Relaxed structures: amorphous Sb23Ge15S62

A learned potential made each cell by melting and quenching, and DFT then relaxed it at 0 K.

A cell of the glass, with its volume free (Ge15S61Sb22), relaxed in r2SCAN+rVV10:
98
Lattice="13.8702 0 0 0 13.8702 0 0 0 13.8702" pbc="T T T"
Ge 5.683 8.949 0.082
S 10.831 10.589 0.088
S 5.959 1.584 0.178
S 9.057 5.222 0.18
S 4.223 4.458 0.287
Ge 11.25 5.292 0.364
S 6.626 6.972 0.414
Sb 2.499 2.684 0.562
S 0.818 4.466 0.698
Sb 9.167 8.883 0.762
Ge 7.942 0.91 0.986
S 9.769 2.193 1.015
S 13.674 0.953 1.168
S 3.026 13.067 1.207
S 0.144 11.018 1.275
Ge 0.876 13.001 1.891
S 4.782 9.658 1.97
Ge 11.874 10.825 2.028
Ge 12.635 7.269 2.184
Sb 6.358 11.6 2.182
S 11.734 5.231 2.592
S 0.927 7.495 2.622
S 7.881 0.431 3.126
S 2.664 2.444 3.064
S 11.644 8.937 3.317
S 11.366 12.436 3.417
Sb 0.266 1.856 3.46
S 8.156 10.502 3.453
Sb 8.706 6.66 3.605
Sb 3.196 5.294 3.729
S 0.95 13.432 4.094
S 6.371 7.344 4.159
S 4.963 12.324 4.22
Sb 5.411 0.882 4.293
Ge 9.201 12.398 4.425
S 8.123 4.424 4.518
S 1.065 4.769 4.943
S 1.338 10.258 4.992
S 3.259 7.406 5.127
Sb 0.877 7.635 5.121
S 4.682 4.138 5.372
Ge 6.388 5.552 5.451
S 9.934 7.294 5.721
S 11.893 4.502 6.091
S 7.067 0.77 6.17
S 10.721 1.145 6.252
S 3.612 1.152 6.347
Sb 3.174 11.654 6.384
Sb 13.507 11.207 6.579
S 4.656 9.747 6.832
S 10.171 11.46 6.956
S 0.367 1.986 7.123
Sb 9.705 5.275 7.098
Ge 12.109 2.632 7.195
Sb 1.799 4.055 7.212
S 6.803 6.183 7.546
Ge 5.389 0.86 7.596
Sb 6.55 11.041 7.708
S 12.736 9.027 7.777
Ge 10.444 13.414 7.822
S 0.321 5.751 8.242
S 1.424 11.302 8.284
Sb 10.162 8.75 8.507
S 4.911 12.734 8.602
S 3.328 7.655 8.925
Sb 4.964 5.243 9.037
S 12.417 13.28 8.959
Sb 8.427 2.421 9.13
S 10.602 6.439 9.12
S 5.831 2.301 9.245
S 8.73 13.838 9.22
S 11.423 2.956 9.336
S 6.631 9.653 9.748
Ge 1.584 6.601 9.898
Sb 1.977 0.159 10.022
Sb 13.182 9.918 10.118
Sb 4.199 9.725 10.244
Ge 12.352 1.163 10.343
S 10.825 9.555 10.733
S 0.471 1.831 11.012
S 6.067 5.49 10.989
S 2.234 4.917 11.185
S 0.263 7.859 11.153
S 8.399 2.95 11.567
S 3.563 1.098 11.735
S 1.511 12.197 11.654
S 11.106 0.438 12.006
Sb 6.472 0.19 12.058
S 4.08 8.571 12.405
Sb 8.413 7.076 12.529
S 5.082 11.969 12.55
Ge 10.257 2.375 12.722
S 12.025 3.768 12.799
Ge 3.177 13.034 12.854
S 8.406 13.205 13.389
Sb 2.434 5.969 13.459
S 7.417 10.252 13.459
S 12.219 7.281 13.851

A cell of the glass, with its volume free (Ge15S63Sb24), relaxed in r2SCAN+rVV10:
102
Lattice="14.1555 0 0 0 14.1555 0 0 0 14.1555" pbc="T T T"
S 10.275 10.988 0.243
Sb 12.587 2.192 0.289
Sb 5.194 5.925 0.317
Ge 3.997 13.857 0.312
S 12.222 7.216 0.418
Ge 0.149 8.527 0.369
Ge 11.7 12.533 0.898
Ge 13.055 5.245 1.038
Sb 0.604 13.353 1.346
S 10.424 0.182 1.413
S 6.63 7.591 1.41
S 11.449 3.883 1.714
Sb 8.713 6.291 1.876
S 6.185 11.232 1.962
S 5.494 4.209 2.09
S 13.959 1.361 2.169
S 2.803 10.265 2.39
S 3.813 13.944 2.533
S 0.24 6.09 2.603
S 13.05 11.959 2.553
S 3.227 7.035 2.665
S 9.621 8.273 3.021
Ge 4.29 11.816 3.03
Ge 4.059 5.122 3.516
S 9.063 2.202 3.646
S 2.613 3.469 3.848
Sb 10.16 0.014 3.906
S 7.957 13.102 4.079
Ge 0.761 4.634 4.221
S 8.296 5.427 4.173
Sb 4.648 8.245 4.286
Sb 1.18 9.985 4.288
S 10.752 10.871 4.35
S 13.296 3.239 4.81
S 11.905 6.658 4.943
Ge 9.715 6.985 4.872
S 1.414 12.267 5.045
Sb 8.395 10.9 5.133
S 5.031 11.821 5.129
S 5.006 6.017 5.322
Ge 8.524 2.451 5.776
S 2.817 9.006 5.92
S 0.867 6.043 5.967
S 6.372 2.667 6.223
S 12.397 13.61 6.219
Ge 11.335 11.641 6.356
Sb 12.826 4.933 6.522
S 9.793 4.018 6.777
S 9.033 7.902 6.803
Sb 3.194 11.749 6.799
Sb 6.145 0.245 6.998
S 3.577 0.333 7.009
S 9.185 0.712 7.067
S 12.847 10.165 7.093
S 9.342 11.568 7.34
S 1.628 3.301 7.599
Sb 11.24 7.746 8.025
Sb 3.38 4.959 8.069
S 5.193 7.748 8.363
S 5.663 11.399 8.373
Ge 12.784 13.96 8.391
Ge 2.859 1.779 8.692
S 12.533 1.994 8.727
Sb 10.046 2.454 8.681
S 0.553 12.907 8.845
S 4.669 3.024 9.071
S 10.699 5.677 9.397
Sb 13.08 10.894 9.482
S 11.415 12.702 9.62
S 13.927 7.404 9.661
Sb 6.519 13.153 9.713
S 10.618 9.334 9.845
S 7.256 5.248 9.879
Sb 7.209 7.726 9.926
Ge 3.931 7.667 10.189
S 1.444 1.649 10.445
S 2.837 5.747 10.382
S 2.546 9.436 10.37
S 4.327 0.072 10.533
S 7.225 1.989 10.927
Sb 12.47 5.915 11.058
Ge 0.87 8.345 11.407
Sb 2.018 13.683 11.518
Ge 8.301 5.114 11.843
S 5.52 7.85 11.763
Sb 5.01 2.155 11.956
S 10.032 3.666 12.035
Sb 11.121 8.275 12.128
S 9.565 13.815 12.203
S 8.803 7.181 12.491
S 13.696 9.776 12.473
S 7.235 10.869 12.656
Sb 8.611 1.795 12.98
S 1.461 7.092 13.11
S 6.866 4.344 13.428
S 3.578 11.894 13.53
S 13.22 13.187 13.529
S 2.365 0.964 13.583
S 0.002 4.004 13.725
S 5.873 0.712 13.881
Sb 5.358 10.148 14.052
Sb 8.387 12.587 14.065

A cell of the glass, with its volume free (Ge15S61Sb22), relaxed in r2SCAN+rVV10:
98
Lattice="14.0244 0 0 0 14.0244 0 0 0 14.0244" pbc="T T T"
Sb 3.389 3.448 0.04
Sb 13.246 6.315 0.595
S 6.468 4.722 0.683
S 5.363 8.393 0.827
Sb 2.527 13.031 0.777
S 11.13 5.027 0.906
Ge 10.096 7.055 0.888
S 3.039 5.636 1.057
Ge 8.935 13.458 1.149
S 11.882 8.379 1.177
S 8.072 1.487 1.375
S 7.503 11.762 1.39
Ge 5.122 6.283 1.479
S 0.44 12.053 1.713
Sb 11.223 1.818 1.891
S 13.738 1.579 2.076
S 4.06 11.655 2.154
S 10.847 13.368 2.206
S 8.605 7.419 2.452
S 13.988 5.841 2.874
S 2.63 8.226 3.148
Ge 0.219 13.695 3.179
Sb 5.001 8.872 3.252
Ge 7.554 2.01 3.518
S 8.432 4.067 3.584
S 5.562 6.45 3.657
S 5.396 1.702 3.754
S 2.276 0.301 3.876
Sb 9.757 9.037 3.888
Sb 13.402 8.054 3.975
Ge 3.204 12.302 4.119
S 11.754 2.473 4.667
Sb 2.868 6.417 4.841
S 12.88 13.257 4.836
S 1.776 10.8 4.895
S 11.243 7.38 4.966
S 1.15 3.261 5.122
Ge 9.71 3.137 5.167
S 8.656 1.132 5.262
S 4.925 12.496 5.5
Sb 13.058 4.542 5.55
S 0.592 7.047 5.924
S 7.565 7.833 5.938
Sb 4.889 0.849 6.05
S 5.713 4.475 6.237
S 12.798 10.211 6.23
Sb 0.356 12.084 6.449
S 4.043 7.853 6.478
S 9.896 4.579 6.816
S 9.294 10.878 6.808
Ge 5.877 6.632 7.001
Ge 1.251 3.099 7.333
Sb 9.25 8.497 7.577
S 1.893 0.951 7.83
S 13.248 3.652 7.924
Sb 12.903 8.522 8.017
Sb 7.049 13.808 7.985
S 2.543 4.783 8.091
S 11.605 13.498 8.086
S 5.927 11.63 8.399
Sb 4.83 3.882 8.461
Ge 10.539 11.563 8.509
Sb 8.702 3.731 8.845
S 1.148 8.941 8.916
S 5.672 6.041 9.247
S 7.801 8.713 9.629
S 11.616 10.002 9.647
S 9.474 5.894 9.654
S 10.743 2.759 9.83
S 1.062 12.152 9.764
Ge 1.292 0.354 9.913
Ge 7.371 10.839 9.904
S 6.228 0.874 10.028
S 9.088 12.255 10.122
Sb 11.238 0.413 10.395
S 13.558 1.579 10.623
S 13.353 6.286 10.785
Ge 0.757 8.004 10.891
Sb 1.408 4.827 11.046
Sb 4.56 13.315 11.01
S 2.79 1.046 11.398
S 2.556 6.924 11.631
S 4.365 4.001 11.816
S 7.968 3.658 11.909
Sb 10.084 5.041 11.924
Ge 0.579 11.517 11.911
S 6.38 10.714 11.962
Sb 6.353 5.463 12.333
S 13.809 9.46 12.27
S 12.864 12.659 12.639
S 9.203 7.183 12.846
S 2.601 11.475 12.895
S 8.995 13.402 12.934
Sb 13.829 0.945 13.23
S 11.579 1.806 13.333
Ge 7.042 12.381 13.289
S 5.349 13.866 13.298
S 0.996 3.754 13.38

A cell of the glass, with its volume free (Ge15S63Sb24), relaxed in r2SCAN+rVV10:
102
Lattice="14.2429 0 0 0 14.2429 0 0 0 14.2429" pbc="T T T"
Sb 0.969 12.102 0.027
S 10.513 2.435 0.18
S 12.664 13.825 0.18
Sb 4.519 0.602 0.302
Sb 12.826 5.824 0.597
Ge 1.717 2.854 0.925
S 13.326 10.633 0.85
Sb 4.088 6.142 0.998
S 8.646 13.413 1.091
Sb 12.686 1.811 1.234
S 7.167 8.457 1.151
Ge 6.78 6.23 1.528
Ge 9.329 1.246 1.676
Sb 4.101 10.162 1.746
Sb 0.616 8.82 1.755
S 1.483 0.85 1.868
S 9.171 5.69 1.98
S 12.221 7.704 2.181
Sb 11.728 12.634 2.176
S 7.538 2.312 2.364
S 1.53 4.554 2.387
S 3.458 7.957 2.597
S 2.291 11.521 2.853
S 10.769 0.602 3.252
S 12.066 4.163 3.595
S 6.267 5.317 3.561
Sb 8.438 4.236 3.74
S 13.673 13.186 3.661
S 4.122 2.325 3.914
Ge 0.054 4.149 4.032
Sb 2.139 0.907 4.252
Sb 12.043 6.512 4.366
S 5.418 13.174 4.46
S 11.079 10.93 4.772
S 0.177 6.164 4.993
Ge 2.129 10.784 4.963
S 7.7 10.513 5.132
S 0.14 9.803 5.186
Ge 5.258 1.006 5.32
S 0.516 2.435 5.342
S 4.121 9.867 5.361
Sb 13.114 11.928 5.682
S 7.179 1.961 5.877
Sb 9.249 12.256 5.902
Ge 4.518 11.968 6.158
S 2.336 12.471 6.421
S 9.172 7.473 6.519
Ge 8.274 9.444 7.003
S 6.01 5.662 7.086
S 4.226 0.887 7.284
Sb 10.926 2.433 7.562
S 3.012 4.333 7.916
S 5.86 11.809 7.869
S 9.533 11.028 8.002
Sb 6.176 2.21 8.15
Sb 7.874 6.617 8.446
S 0.114 7.174 8.377
S 6.746 8.85 8.481
S 0.513 10.717 8.586
S 9 3.4 8.755
Ge 4.597 5.652 8.791
S 10.928 0.375 8.945
S 7.323 0.214 9.036
Sb 12.829 4.186 9.13
S 0.425 2.159 9.311
S 11.069 6.1 9.33
S 3.713 7.624 9.29
S 1.969 13.569 9.424
Ge 13.841 8.986 9.608
Ge 2.138 3.465 9.761
Ge 1.69 6.945 9.973
Sb 5.025 12.652 10.089
S 11.758 9.373 10.222
Ge 1.654 11.571 10.32
Sb 9.113 1.166 10.41
S 5.689 4.82 10.602
S 3.637 10.665 10.733
S 3.538 2.116 10.815
Sb 9.932 4.753 10.915
Sb 7.427 11.099 11.035
S 11.809 3.219 11.158
S 1.568 5.103 11.195
S 0.952 8.547 11.341
Sb 1.59 0.694 11.415
S 7.43 7.917 11.647
S 9.057 13.028 11.661
S 0.103 11.844 11.938
Ge 5.98 6.325 12.29
Sb 12.223 8.969 12.635
S 11.681 6.509 12.749
S 3.292 13.507 12.917
S 6.449 1.028 12.962
S 4.151 7.31 13.061
S 10.005 9.866 13.34
S 6.572 11.46 13.371
Ge 7.611 13.421 13.374
S 0.009 2.91 13.717
S 7.043 5.006 13.74
Sb 8.855 7.733 13.74
S 3.721 2.958 14.208
S 0.585 7.094 14.241
S 2.345 9.898 14.202

A cell of the glass, with its volume free (Ge15S61Sb22), relaxed in r2SCAN+rVV10:
98
Lattice="13.9967 0 0 0 13.9967 0 0 0 13.9967" pbc="T T T"
S 5.308 9.782 0.011
Ge 0.354 3.54 0.099
Sb 10.532 11.081 0.104
S 2.364 4.46 0.297
Sb 4.322 2.888 0.471
S 5.379 6.211 0.639
S 13.777 1.508 0.829
S 6.761 12.523 0.812
S 12.666 12.058 0.891
S 13.131 5.049 1.175
Sb 13.785 9.95 1.34
Sb 7.505 0.92 1.473
Ge 1.781 0.942 1.662
Sb 8.002 10.601 1.747
Sb 11.308 3.532 1.797
S 9.952 5.657 1.8
S 2.811 8.237 2.346
S 11.853 8.814 2.261
Ge 4.735 7.163 2.558
S 9.549 0.406 2.834
S 7.186 3.399 2.753
S 1.513 13.206 3.021
S 5.68 0.368 3.055
S 2.532 2.474 3.111
S 4.311 5.22 3.618
S 6.494 8.078 3.613
S 7.679 11.489 4.037
Sb 8.514 5.339 4.065
S 11.98 12.129 4.227
Ge 2.707 9.233 4.347
Sb 10.873 9.887 4.436
S 4.144 10.93 4.429
Sb 5.808 2.359 4.464
S 0.783 10.292 4.498
Ge 9.425 1.541 4.747
Ge 6.163 10.029 4.745
Sb 2.543 0.631 4.763
S 10.191 3.67 4.808
S 0.63 5.104 4.844
Ge 2.784 5.674 5.169
S 10.299 6.928 5.178
Sb 13.263 8.423 5.224
S 7.574 1.422 5.945
S 0.505 1.501 5.921
S 3.135 7.73 5.999
Ge 11.185 12.596 6.222
S 10.902 0.826 6.264
Ge 1.023 3.6 6.477
S 3.187 4.148 6.779
S 7.41 5.358 6.766
S 9.807 11.047 6.843
S 6.448 9.438 6.872
S 5.5 13.168 7.192
Sb 9.185 7.071 7.329
S 13.478 8.979 7.609
S 12.9 12.561 7.717
S 2.026 12.242 7.849
Sb 11.601 3.685 8.002
Sb 7.02 11.491 8.219
Sb 8.146 3.48 8.311
Sb 1.027 7.265 8.436
S 0.052 3.977 8.453
S 5.993 2.451 8.701
S 10.858 5.894 8.719
Ge 3.99 12.723 8.772
Sb 1.055 0.166 9.087
S 2.701 8.9 9.258
S 9.991 13.44 9.626
Ge 11.965 12.416 9.742
S 5.057 11.023 9.785
S 3.357 0.318 10.185
S 11.028 2.614 10.163
S 7.791 4.925 10.316
Sb 5.432 4.232 10.357
S 13.468 7.444 10.462
S 11.487 10.385 10.493
S 2.454 5.68 10.828
Ge 3.405 7.687 10.991
S 13.689 13.16 10.983
S 5.632 7.512 11.134
Sb 13.777 9.85 11.224
S 7.075 0.122 11.349
Ge 8.908 12.941 11.526
S 8.052 10.861 11.751
S 13.805 3.618 11.908
Ge 11.557 3.82 11.966
S 10.837 5.903 12.255
Sb 5.934 12.031 12.355
S 5.785 3.071 12.525
Sb 0.783 6.637 12.511
S 2.41 8.508 12.803
S 8.351 7.801 13.327
Ge 6.111 7.93 13.314
S 12.924 8.738 13.268
S 10.14 13.391 13.308
Sb 8.768 5.375 13.486
S 10.547 2.644 13.571
S 3.119 0.791 13.886

A cell of the glass, with its volume free (Ge15S63Sb24), relaxed in r2SCAN+rVV10:
102
Lattice="14.13 0 0 0 14.13 0 0 0 14.13" pbc="T T T"
S 9.931 9.725 0.199
S 11.373 4.42 0.295
S 4.612 11.422 0.411
S 7.006 0.119 0.47
S 13.603 9.025 0.548
S 1.314 3.627 0.749
S 1.743 13.801 0.934
S 8.396 5.92 1.011
Sb 9.084 12.952 1.046
S 4.568 2.052 1.214
Ge 3.393 3.96 1.42
Sb 13.48 6.702 1.373
S 12.224 12.165 1.812
S 12.932 1.431 1.942
Ge 10.264 5.346 2.029
Sb 7.617 1.78 2.195
Ge 3.299 0.55 2.289
S 9.854 0.792 2.351
Ge 0.503 2.649 2.588
S 11.44 7.134 2.721
Sb 13.031 10.006 2.758
S 7.912 11.817 2.872
S 1.072 7.371 3.079
Sb 7.434 8.973 3.108
S 1.257 10.744 3.077
Sb 13.708 13.562 3.203
S 4.436 13.127 3.334
S 3.533 4.693 3.523
S 6.54 6.608 3.725
S 2.001 1.548 3.83
S 9.965 4.032 3.811
S 5.349 10.029 3.908
S 13.847 4.153 4.025
Ge 1.512 5.485 4.133
Sb 6.7 13.889 4.135
Sb 4.106 8.087 4.801
S 12.147 0.12 5.206
S 5.608 1.931 5.32
S 8.564 8.86 5.343
Ge 1.233 10.841 5.325
Ge 9.753 13.616 5.288
Sb 10.417 5.72 5.603
Ge 7.201 7.126 5.782
S 13.19 10.507 5.872
S 1.59 12.918 5.964
S 9.33 1.644 6.283
S 1.854 5.993 6.273
S 2.643 9.498 6.354
Sb 6.54 11.719 6.543
Sb 4.054 13.372 6.698
S 8.285 5.508 6.878
S 5.371 7.678 6.895
Sb 12.586 12.648 7.108
Sb 7.055 1.99 7.223
Sb 2.324 3.712 7.15
S 11.796 4.455 7.172
S 10.209 12.178 7.159
S 6.608 13.77 8.04
S 4.57 4.15 8.102
Sb 10.324 3.037 8.59
S 3.419 11.91 8.718
S 1.983 0.959 8.806
S 6.76 10.436 8.759
S 11.994 1.245 8.934
S 0.037 7.211 8.997
S 0.934 4.206 9.119
Sb 11.754 7.693 9.323
Sb 0.536 10.181 9.362
S 12.172 10.154 9.435
Ge 2.248 13.295 10.085
Ge 4.639 4.385 10.315
Sb 5.566 11.9 10.272
Ge 1.575 2.51 10.372
S 8.731 0.898 10.498
Sb 9.148 12.513 10.482
S 0.289 12.407 10.55
S 11.367 3.996 10.808
S 6.817 4.086 10.752
S 4.208 6.571 10.781
S 9.489 9.402 10.988
S 4.19 10.03 11.168
Ge 0.204 7.302 11.251
Sb 11.924 1.701 11.367
S 3.457 2.952 11.537
S 0.986 9.31 11.619
S 12.143 7.197 11.737
S 3.409 13.755 11.931
S 0.24 1.816 11.964
Sb 6.965 1.863 11.975
S 11.001 12.634 12.057
Sb 11.497 10.189 12.356
S 7.472 11.869 12.396
S 1.131 5.721 12.516
Ge 3.275 6.427 12.796
Ge 8.308 9.826 12.853
Sb 9.42 5.018 12.998
Ge 4.785 9.623 13.246
S 8.675 2.726 13.495
S 6.681 8.467 13.535
Sb 2.473 12.044 13.477
S 4.59 5.088 14.037
S 3.172 8.286 14.033
